Relaxed structures: In0.3125Al0.6875N/In0.125Al0.875N on GaN(0001)

Each layer is strained to the substrate's lattice, and an alloy is one quasirandom cell.

A superlattice of the two layers (Al38In10N48), relaxed in r2SCAN:
96
Lattice="6.364 0 0 -3.182 5.5114 0 0 0 30.9853" pbc="T T T"
N 0.133 1.883 0.724
N 3.06 1.918 0.664
N 1.625 4.438 0.704
N -1.608 4.581 0.767
Al 1.619 0.91 1.336
Al 0.02 3.676 1.316
In 4.755 0.906 1.371
Al 3.178 3.656 1.383
N 1.735 0.841 3.23
N 0.015 3.812 3.23
N 3.185 3.66 3.325
N 4.656 0.838 3.478
Al -1.572 4.592 3.9
In 0.045 1.843 3.98
Al 3.169 1.824 3.964
Al 1.586 4.569 3.97
N -1.599 4.591 5.84
N 3.157 1.829 5.865
N 1.585 4.572 5.891
N -0.005 1.816 6.104
Al 1.612 0.9 6.525
Al 4.728 0.907 6.512
Al -0.016 3.683 6.489
Al 3.182 3.652 6.457
N 3.191 3.534 8.346
N -0.028 3.707 8.322
N 1.717 0.964 8.404
N 4.629 0.985 8.422
Al 3.157 1.855 9.108
In 0.005 1.847 9.191
In 1.602 4.573 9.205
In -1.618 4.586 9.266
N 3.041 1.944 11.072
N 1.591 4.459 11.35
N 0.12 1.936 11.378
N -1.602 4.6 11.435
Al 1.628 0.956 11.899
In 4.709 0.957 11.921
Al 3.164 3.654 11.938
Al 0.008 3.707 11.983
N 1.76 0.88 13.796
N 3.185 3.66 13.885
N 0.014 3.835 13.88
N 4.645 0.872 14.035
In 0.048 1.84 14.549
Al -1.592 4.629 14.462
Al 1.611 4.604 14.53
Al 3.176 1.848 14.581
N -1.724 4.692 16.378
N 1.717 4.664 16.425
N 3.168 1.848 16.519
N 0.004 1.708 16.661
Al 4.767 0.905 17.13
Al 3.185 3.701 17.085
Al 1.593 0.908 17.153
In -0.016 3.729 17.155
N 3.191 3.68 19.014
N 1.603 0.896 19.066
N 4.765 0.9 19.054
N 0.001 3.673 19.276
Al 3.187 1.839 19.627
Al 0.001 1.807 19.681
Al -1.609 4.591 19.701
Al 1.616 4.592 19.688
N 3.185 1.849 21.522
N 0.002 1.82 21.595
N -1.613 4.591 21.58
N 1.618 4.591 21.571
Al 1.619 0.913 22.133
Al 4.75 0.911 22.133
Al 0.004 3.693 22.122
Al 3.183 3.663 22.171
N 1.73 0.858 24.004
N 4.637 0.855 24.004
N 0.003 3.818 24.026
N 3.182 3.659 24.078
Al -1.596 4.611 24.639
Al 1.599 4.612 24.648
In 0 1.82 24.683
Al 3.185 1.823 24.692
N -1.719 4.677 26.534
N 1.717 4.678 26.549
N 3.185 1.831 26.642
N -0.001 1.696 26.799
Al 3.186 3.693 27.208
Al 1.599 0.896 27.279
Al 4.768 0.9 27.297
In -0.006 3.722 27.284
N 3.192 3.674 29.137
N 1.607 0.885 29.19
N 4.767 0.895 29.23
N -0.006 3.673 29.399
Al 0.026 1.814 29.813
Al 3.167 1.846 29.766
Al -1.61 4.584 29.846
Al 1.618 4.561 29.823
